Relaxed point defects in Ta2CrO8 (Pnma)

Each is one defect in a periodic cell, named by the atoms that it adds and removes. Nearby atoms may have rearranged, and its site needn't be the most stable one. Unless it was free, the lattice is the bulk crystal's, which may come from another functional.

One interstitial Ag atom (AgCr8O64Ta16, net moment 1 μB), relaxed in r2SCAN with the lattice free:
89
Lattice="-0.0111 -5.4913 -6.847 0.0063 -5.4841 6.8413 -18.2791 16.4554 -0.0143" pbc="T T T"
O -3.083 -2.534 -5.956
O -0.763 -4.099 -5.797
Ta -8.498 1.3 -5.739
O -7.536 -0.215 -4.852
Cr -3.35 -1.369 -4.829
O -12.29 5.554 -4.773
O -7.227 2.458 -4.567
O -5.015 -1.469 -4.346
Ta -6.843 -1.499 -3.704
O -2.377 -1.374 -3.512
O -18.107 8.327 -3.543
O -15.807 6.747 -3.361
O -0.115 -5.381 -3.328
Ta -11.36 6.778 -3.243
O -6.027 0.251 -2.538
O -13.244 6.757 -2.531
O -8.304 -1.386 -2.402
O -8.373 4.04 -2.427
Ta -0.59 -6.907 -2.286
O -10.884 5.258 -2.334
Ta -0.665 -1.436 -2.248
O -5.981 -2.654 -2.109
O -10.73 2.54 -2.067
O -5.936 2.858 -2.085
Cr -14.842 6.852 -2.064
O -1.579 -8.417 -1.427
Cr -5.704 -4.114 -1.445
Cr -5.705 1.388 -1.408
O -1.605 -2.93 -1.339
O -15.074 8.291 -1.335
Ta -9.783 4.046 -1.177
O -1.732 -5.733 -1.092
O -1.732 -0.206 -1.077
O -17.46 9.569 -1.071
O -4.104 -4.208 -1.047
O -15.177 5.639 -1.035
O -15.163 11.134 -1.03
O -4.118 1.255 -0.948
Ta -2.229 -4.24 -0.171
Ta -2.21 1.343 -0.208
O -6.588 -4.253 -0.072
O -9.274 0.093 -0.142
O -6.694 1.211 -0.132
O -9.23 5.588 -0.149
O -8.923 -2.644 0.063
O -8.98 2.841 0.067
O -11.552 4.006 0.056
O -11.527 9.476 0.066
Ta -16.053 4.031 0.189
Ta -16.004 9.524 0.19
O -14.117 4.028 0.884
O -14.099 9.509 0.87
O -3.105 -2.528 0.981
O -0.777 -4.17 1.083
Ta -8.497 1.305 1.1
O -16.473 8.011 1.11
O -16.49 13.487 1.112
O -3.332 -5.261 1.289
O -3.168 0.137 1.33
Cr -12.509 9.602 1.349
Cr -12.533 4.121 1.351
O -16.659 5.305 1.36
O -16.64 10.788 1.355
Ag -5.197 -4.209 2.002
Cr -3.378 -1.313 2.035
O -7.553 -0.236 1.997
O -12.287 5.565 2.072
O -9.907 1.343 2.328
O -7.35 2.475 2.264
Ta -17.624 6.828 2.256
O -9.882 6.865 2.337
Ta -17.618 12.271 2.277
O -12.204 2.913 2.392
O -12.193 8.393 2.394
O -4.971 -1.446 2.522
Ta -6.892 -1.433 3.204
O -2.386 -1.452 3.309
O -18.125 8.321 3.326
O -15.811 6.761 3.494
O -0.068 -5.39 3.556
Ta -11.354 6.771 3.6
O -13.237 6.763 4.306
O -6.088 0.176 4.364
O -10.855 5.252 4.489
O -10.689 2.547 4.767
Cr -14.833 6.867 4.782
O -15.062 8.301 5.517
Ta -9.708 4.054 5.64
O -17.489 9.555 5.795
